Relaxed point defects in Ir2Ga (Pnma)

Each is one defect in a periodic cell, named by the atoms that it adds and removes. Nearby atoms may have rearranged, and its site needn't be the most stable one. Unless it was free, the lattice is the bulk crystal's, which may come from another functional.

One Ir vacancy (Ga16Ir31), relaxed in r2SCAN:
47
Lattice="-5.3304 0 7.7284 -5.3304 0 -7.7284 5.3304 -8.206 0" pbc="T T T"
Ir -0.904 -7.18 -7.245
Ga -3.636 -3.062 -6.96
Ir -2.515 -5.139 -6.042
Ir -5.184 -1.01 -5.592
Ga -1.006 -7.18 -4.637
Ir -3.566 -3.076 -4.344
Ir -1.772 -5.13 -3.355
Ir -7.102 -1.025 -3.355
Ir -1.78 -1.034 -3.389
Ga 0.966 -5.157 -3.105
Ga -4.359 -5.148 -3.111
Ga -4.364 -0.998 -3.105
Ir -5.456 -3.07 -2.159
Ir -0.126 -3.085 -2.159
Ir -0.217 -7.18 -2.125
Ir -2.889 -7.18 -1.734
Ir 2.474 -7.18 -1.703
Ir -2.766 -3.181 -1.718
Ga -1.668 -1.041 -0.795
Ga -1.565 -5.349 -0.662
Ga -6.895 -0.806 -0.662
Ir -4.429 -5.134 -0.507
Ir 0.971 -5.089 -0.522
Ir -4.36 -1.066 -0.522
Ir -0.89 -3.118 0.462
Ir -6.22 -3.037 0.462
Ga -3.626 -7.18 0.753
Ga 1.451 -7.18 0.764
Ga -3.636 -3.092 0.769
Ir -2.512 -5.114 1.709
Ir -7.843 -1.04 1.709
Ir -2.515 -1.015 1.686
Ir -5.184 -5.145 2.136
Ir 0.146 -5.123 2.119
Ir -5.184 -1.031 2.119
Ga -1.019 -7.18 2.931
Ga -6.32 -3.093 3.071
Ga -0.99 -3.061 3.071
Ir -3.536 -7.18 3.33
Ir 1.735 -7.18 3.291
Ir -3.566 -3.078 3.384
Ir -1.78 -5.121 4.34
Ga -4.359 -1.006 4.618
Ir -0.213 -7.18 5.544
Ir -2.766 -2.973 6.01
Ga -1.668 -5.114 6.934
Ir -4.429 -1.021 7.222
